Relaxed structures: P6422 TaSi2(0001) on P63/mmc Dy(0001)

4 cells of TaSi2(0001) on 7 of Dy(0001), with [11-20] along [5-4-10]; the film is strained by +0.4% and +0.4% in the plane and +0.0% along its normal. The learned potential PET-MAD placed the film on the substrate, for up to three pairs of terminations. DFT then relaxed up to 6 Å on each side of the interface, with the rest of the substrate held and the rest of the film rigid, and the same atoms of each slab alone.

The interface (35 Dy, 48 Si and 24 Ta atoms), relaxed in r2SCAN+rVV10:
107
Lattice="-1.8099 9.4047 0 -7.2398 -6.2698 0 0 0 38.4" pbc="T T F"
Dy -7.24 -2.103 6.787
Dy -3.62 -2.103 6.787
Dy -5.43 1.032 6.787
Dy -1.81 1.032 6.787
Dy -7.24 4.167 6.787
Dy -3.62 4.167 6.787
Dy -1.81 7.302 6.787
Dy -7.239 -4.183 9.53
Dy -5.429 -1.048 9.53
Dy -1.809 -1.048 9.53
Dy -7.239 2.087 9.53
Dy -3.619 2.087 9.53
Dy -5.429 5.222 9.53
Dy -1.809 5.222 9.53
Dy -7.24 -2.09 12.389
Dy -3.62 -2.09 12.389
Dy -5.43 1.045 12.389
Dy -1.81 1.045 12.389
Dy -7.24 4.18 12.389
Dy -3.62 4.18 12.389
Dy -1.81 7.315 12.389
Dy -7.28 -4.161 15.137
Dy -7.239 2.056 15.119
Dy -5.451 -1.04 15.182
Dy -1.763 -0.998 15.173
Dy -5.406 5.246 15.18
Dy -1.861 5.19 15.157
Dy -3.657 2.062 15.26
Dy -7.31 4.12 17.856
Dy -6.965 -2.244 18.05
Dy -3.568 -1.885 18.08
Dy -5.661 1.067 18.085
Dy -1.77 7.142 18.05
Dy -1.701 1.075 18.285
Dy -3.769 4.219 18.281
Si -6.56 -4.125 20.35
Si -5.457 -1.409 20.429
Si -6.163 3.168 20.357
Si -7.281 0.524 20.487
Si -2.848 6.293 20.518
Si -2.697 -0.93 20.574
Ta -1.027 4.254 20.735
Ta -5.515 5.806 20.697
Ta -1.847 8.921 20.698
Ta -4.464 1.129 20.771
Si -1.822 1.681 20.878
Si -3.687 3.707 20.893
Ta -7.274 4.248 22.709
Si -7.206 -3.053 22.807
Si -4.669 -2.535 22.769
Ta -6.365 -0.455 22.806
Si -8.071 1.63 22.772
Si -5.542 2.146 22.826
Si -1.934 5.29 22.837
Ta -3.647 7.379 22.829
Si -3.562 0.059 22.854
Si -0.97 0.538 22.867
Si -4.526 4.829 22.875
Ta -2.75 2.679 22.992
Si -5.055 -3.814 24.979
Si -6.789 -1.806 25.007
Ta -4.112 -1.26 25.014
Si -1.423 -0.68 25.029
Si -5.951 0.896 25.01
Ta -0.493 1.905 25.02
Si -7.684 2.909 24.984
Ta -5.008 3.46 25.023
Si -4.075 6.045 25.034
Ta -1.389 6.62 25.011
Si -3.163 1.281 25.062
Si -2.336 4.083 25.059
Si -6.355 -4.055 27.203
Si -5.481 -1.554 27.205
Si -2.735 -0.92 27.203
Si -7.26 0.648 27.203
Ta -4.559 1.114 27.207
Si -1.861 1.581 27.205
Si -6.386 3.148 27.205
Si -3.64 3.783 27.203
Ta -0.939 4.249 27.207
Ta -5.464 5.816 27.207
Si -2.766 6.283 27.205
Ta -1.844 8.951 27.207
Si -7.209 -3.054 29.365
Si -4.624 -2.56 29.367
Ta -6.37 -0.454 29.37
Si -3.589 0.081 29.365
Si -1.004 0.575 29.367
Si -8.114 1.649 29.365
Si -5.529 2.142 29.367
Ta -2.75 2.681 29.37
Ta -7.275 4.248 29.37
Si -4.494 4.784 29.365
Si -1.909 5.277 29.367
Ta -3.655 7.383 29.37
Ta -4.109 -1.239 31.457
Ta -0.49 1.896 31.457
Ta -5.014 3.463 31.457
Ta -1.395 6.598 31.457
Si -4.984 -3.805 31.568
Si -6.859 -1.801 31.566
Si -1.364 -0.67 31.568
Si -5.889 0.898 31.568
Si -3.239 1.334 31.566
Si -7.764 2.901 31.566
Si -2.269 4.033 31.568
Si -4.144 6.036 31.566

The strained slab of P6422 TaSi2(0001) alone (48 Si and 24 Ta atoms), relaxed in r2SCAN+rVV10:
72
Lattice="-1.8099 9.4047 0 -7.2398 -6.2698 0 0 0 24" pbc="T T F"
Si -6.459 -4.137 6.452
Si -5.385 -1.461 6.452
Si -2.839 -1.002 6.452
Si -7.364 0.566 6.452
Si -1.765 1.674 6.452
Si -6.29 3.241 6.452
Si -3.744 3.701 6.452
Si -2.67 6.376 6.452
Ta -4.564 1.12 6.648
Ta -0.945 4.255 6.648
Ta -5.47 5.822 6.648
Ta -1.85 8.957 6.648
Si -7.194 -3.037 8.72
Si -4.65 -2.561 8.72
Ta -6.375 -0.448 8.721
Si -3.574 0.098 8.72
Si -1.03 0.574 8.72
Si -8.099 1.665 8.72
Si -5.555 2.141 8.72
Ta -2.755 2.687 8.721
Ta -7.28 4.255 8.721
Si -4.479 4.8 8.72
Si -1.935 5.276 8.72
Ta -3.66 7.389 8.721
Si -5.053 -3.794 10.906
Si -6.791 -1.804 10.906
Ta -4.112 -1.232 10.902
Si -1.433 -0.66 10.906
Si -5.958 0.908 10.906
Si -3.171 1.331 10.906
Ta -0.493 1.903 10.902
Si -7.696 2.899 10.906
Ta -5.017 3.471 10.902
Si -2.338 4.043 10.906
Si -4.076 6.034 10.906
Ta -1.397 6.606 10.902
Si -6.36 -4.049 13.086
Si -5.486 -1.549 13.087
Si -2.74 -0.914 13.086
Si -7.265 0.654 13.086
Ta -4.564 1.12 13.089
Si -1.866 1.586 13.087
Si -6.391 3.154 13.087
Si -3.645 3.788 13.086
Ta -0.944 4.255 13.089
Ta -5.469 5.822 13.089
Si -2.771 6.289 13.087
Ta -1.849 8.957 13.089
Si -7.214 -3.048 15.247
Si -4.63 -2.554 15.249
Si -3.594 0.087 15.247
Si -1.01 0.581 15.249
Si -8.119 1.655 15.247
Si -5.535 2.148 15.249
Si -4.499 4.79 15.247
Si -1.915 5.283 15.249
Ta -6.375 -0.448 15.253
Ta -2.756 2.687 15.253
Ta -7.28 4.254 15.253
Ta -3.66 7.389 15.253
Ta -4.114 -1.233 17.339
Ta -0.495 1.902 17.339
Ta -5.019 3.469 17.339
Ta -1.4 6.604 17.339
Si -6.864 -1.795 17.448
Si -3.244 1.339 17.448
Si -7.769 2.907 17.448
Si -4.149 6.042 17.448
Si -4.989 -3.799 17.451
Si -1.369 -0.664 17.451
Si -5.894 0.904 17.451
Si -2.274 4.039 17.451
